Relaxed structures from a DFT study of one Cr atom on free-standing pristine hexagonal bilayer SiO2

They can include metastable forms and reference structures, such as a clean host or a free molecule. Learned potentials proposed many of the starting structures, and made any amorphous part.

A slab (CrO56Si28, net moment 4 μB), relaxed in r2SCAN+rVV10:
85
Lattice="13.1546 4.5569 0 -10.5236 9.1137 0 0 0 18" pbc="T T F"
O -1.324 2.291 5.695
O 1.307 2.267 5.695
O 3.938 2.291 5.696
O -5.249 4.557 5.696
O 0.013 4.557 5.696
O 5.275 4.557 5.696
O 10.537 4.557 5.695
O -6.585 6.823 5.696
O -3.955 6.848 5.696
O -1.324 6.823 5.696
O 1.307 6.848 5.696
O 3.938 6.823 5.696
O 6.569 6.848 5.696
O 9.2 6.823 5.696
O -7.88 9.114 5.696
O -2.618 9.114 5.696
O 2.644 9.114 5.696
O -3.954 11.38 5.696
O -1.324 11.404 5.696
O 1.307 11.38 5.695
O 3.938 11.405 5.696
Si 2.63 1.519 6.232
Si -0.001 3.038 6.232
Si 5.261 3.038 6.233
Si -5.263 6.076 6.233
Si -0.001 6.076 6.233
Si 5.261 6.076 6.233
Si 10.522 6.076 6.232
Si -7.894 7.595 6.232
Si -2.632 7.595 6.233
Si 2.63 7.595 6.233
Si 7.891 7.595 6.233
Si -2.632 10.633 6.233
Si 2.63 10.633 6.232
Si -0.001 12.152 6.232
O 2.629 1.519 7.844
O -0.001 3.038 7.844
O 5.261 3.038 7.844
O -5.263 6.076 7.844
O -0.001 6.076 7.844
O 5.261 6.076 7.844
O 10.523 6.076 7.843
O -7.894 7.595 7.844
O -2.632 7.595 7.844
O 2.629 7.595 7.844
O 7.892 7.595 7.844
O -2.632 10.633 7.844
O 2.63 10.633 7.844
O -0.001 12.152 7.843
Si 2.631 1.52 9.455
Si -0.001 3.04 9.455
Si 5.261 3.039 9.456
Si -5.262 6.076 9.456
Si -0.001 6.077 9.456
Si 5.261 6.076 9.456
Si 10.521 6.077 9.455
Si -7.892 7.594 9.455
Si -2.632 7.595 9.456
Si 2.63 7.594 9.456
Si 7.891 7.595 9.456
Si -2.633 10.633 9.456
Si 2.63 10.631 9.455
Si -0.003 12.151 9.455
O -1.316 2.277 9.992
O 1.316 2.281 9.992
O 3.946 2.277 9.992
O 6.577 2.28 9.992
O -0.003 4.557 9.992
O 5.259 4.557 9.992
O 10.52 4.557 9.992
O -6.577 6.837 9.992
O -3.946 6.834 9.992
O -1.316 6.838 9.992
O 1.315 6.834 9.992
O 3.946 6.836 9.992
O 6.577 6.834 9.992
O 9.207 6.837 9.992
O -7.895 9.114 9.992
O -2.634 9.114 9.992
O 2.628 9.113 9.992
O 7.89 9.114 9.992
O -1.316 11.39 9.992
O 1.315 11.393 9.992
O 3.947 11.39 9.992
Cr -10.522 9.111 12.305

A slab (CrO56Si28, net moment 4 μB), relaxed in r2SCAN+rVV10:
85
Lattice="13.1546 4.5569 0 -10.5236 9.1137 0 0 0 18" pbc="T T F"
O -1.337 2.294 5.344
O 1.295 2.281 5.342
O 3.926 2.295 5.343
O 6.557 2.281 5.345
O -5.271 4.566 5.345
O -0.01 4.567 5.343
O 5.253 4.566 5.344
O 10.515 4.566 5.344
O -6.598 6.838 5.344
O -1.336 6.838 5.344
O 3.925 6.838 5.345
O 9.187 6.838 5.344
O -3.967 6.852 5.345
O 1.295 6.851 5.344
O 6.556 6.852 5.345
O -7.902 9.123 5.343
O -2.64 9.123 5.345
O 2.621 9.123 5.345
O -1.336 11.408 5.345
O 1.295 11.395 5.345
O 3.925 11.408 5.344
Si 2.614 1.528 5.878
Si -0.017 3.047 5.878
Si 5.245 3.048 5.881
Si -5.279 6.085 5.881
Si -0.017 6.085 5.881
Si 5.245 6.085 5.882
Si 10.506 6.085 5.881
Si -7.91 7.604 5.881
Si -2.648 7.604 5.881
Si 2.614 7.604 5.882
Si 7.876 7.604 5.881
Si -2.648 10.642 5.881
Si 2.614 10.642 5.882
Si -0.017 12.161 5.882
O 2.613 1.529 7.49
O -0.016 3.047 7.49
O 5.244 3.047 7.492
O -5.279 6.085 7.493
O -0.017 6.085 7.492
O 5.245 6.085 7.493
O 10.507 6.085 7.492
O -7.91 7.605 7.492
O -2.648 7.604 7.493
O 2.614 7.604 7.493
O 7.876 7.604 7.493
O -2.648 10.642 7.493
O 2.614 10.642 7.493
O -0.017 12.161 7.493
Si 2.618 1.526 9.1
Si -0.021 3.049 9.101
Si 5.246 3.048 9.104
Si -5.279 6.085 9.105
Si -0.017 6.087 9.104
Si 5.245 6.085 9.105
Si 10.505 6.084 9.104
Si -7.91 7.602 9.104
Si -2.648 7.604 9.105
Si 2.614 7.604 9.105
Si 7.876 7.604 9.105
Si -2.648 10.642 9.105
Si 2.614 10.642 9.105
Si -0.017 12.161 9.105
O -1.329 2.281 9.639
O 1.302 2.293 9.638
O 3.933 2.283 9.639
O 6.564 2.293 9.641
O -0.023 4.566 9.639
O 5.239 4.566 9.641
O 10.5 4.566 9.641
O -3.96 6.839 9.641
O 1.302 6.839 9.641
O 6.563 6.84 9.641
O 9.194 6.85 9.641
O -6.591 6.85 9.641
O -1.329 6.85 9.641
O 3.933 6.85 9.641
O -7.917 9.123 9.639
O -2.654 9.123 9.641
O 2.607 9.123 9.641
O 7.87 9.123 9.641
O -1.329 11.396 9.641
O 1.302 11.407 9.641
O 3.933 11.396 9.641
Cr 1.332 2.271 12.658

A slab (CrO56Si28, net moment 4 μB), relaxed in r2SCAN+rVV10:
85
Lattice="13.1546 4.5569 0 -10.5236 9.1137 0 0 0 18" pbc="T T F"
O 3.936 2.284 6.838
O -0.018 4.562 6.837
O -6.584 6.837 6.838
O 9.189 6.836 6.838
O 2.62 9.109 6.837
O -1.331 11.386 6.838
O -1.337 2.289 6.856
O 1.308 2.292 6.856
O 6.564 2.279 6.855
O 5.254 4.558 6.852
O 10.496 4.555 6.856
O -3.956 6.83 6.852
O -1.326 6.842 6.852
O 1.302 6.835 6.855
O 3.931 6.83 6.852
O 6.561 6.84 6.852
O -7.893 9.116 6.856
O -2.651 9.113 6.852
O 7.879 9.114 6.855
O 1.298 11.38 6.856
O 3.942 11.381 6.856
Si 2.625 1.526 7.386
Si -0.016 3.048 7.386
Si 5.249 3.039 7.388
Si -5.274 6.076 7.388
Si -0.014 6.077 7.388
Si 5.249 6.076 7.389
Si 10.501 6.079 7.386
Si -7.897 7.592 7.386
Si -2.644 7.595 7.389
Si 2.619 7.594 7.388
Si 7.878 7.595 7.388
Si -2.644 10.632 7.388
Si 2.62 10.623 7.386
Si -0.021 12.145 7.386
O 2.659 1.545 9
O 5.242 3.037 9
O -0.015 3.087 9
Cr 13.141 4.557 8.996
O -5.279 6.081 9
O -0.016 6.07 9
O 5.249 6.076 9
O 10.467 6.099 9
O -7.863 7.573 9
O -2.644 7.595 9
O 2.62 7.601 9
O 7.883 7.59 9
O -2.638 10.634 9
O 2.62 10.584 9
O -0.055 12.126 9
Si 2.625 1.526 10.614
Si -0.016 3.048 10.614
Si 5.249 3.039 10.612
Si -5.274 6.076 10.612
Si -0.014 6.077 10.612
Si 5.249 6.076 10.611
Si 10.501 6.079 10.614
Si -7.897 7.592 10.614
Si -2.644 7.595 10.611
Si 2.619 7.594 10.612
Si 7.878 7.594 10.612
Si -2.644 10.632 10.612
Si 2.62 10.623 10.614
Si -0.02 12.145 10.614
O -1.336 2.287 11.144
O 1.309 2.294 11.144
O 6.566 2.281 11.145
O 5.251 4.558 11.148
O 10.494 4.555 11.144
O -3.955 6.828 11.148
O -1.325 6.844 11.148
O 1.304 6.833 11.145
O 3.933 6.833 11.148
O 6.562 6.837 11.148
O -7.895 9.116 11.144
O -2.653 9.113 11.148
O 7.876 9.114 11.145
O 1.298 11.382 11.144
O 3.943 11.379 11.144
O 3.937 2.281 11.162
O -0.02 4.562 11.163
O -6.583 6.839 11.162
O 9.19 6.838 11.163
O 2.618 9.109 11.163
O -1.33 11.384 11.163
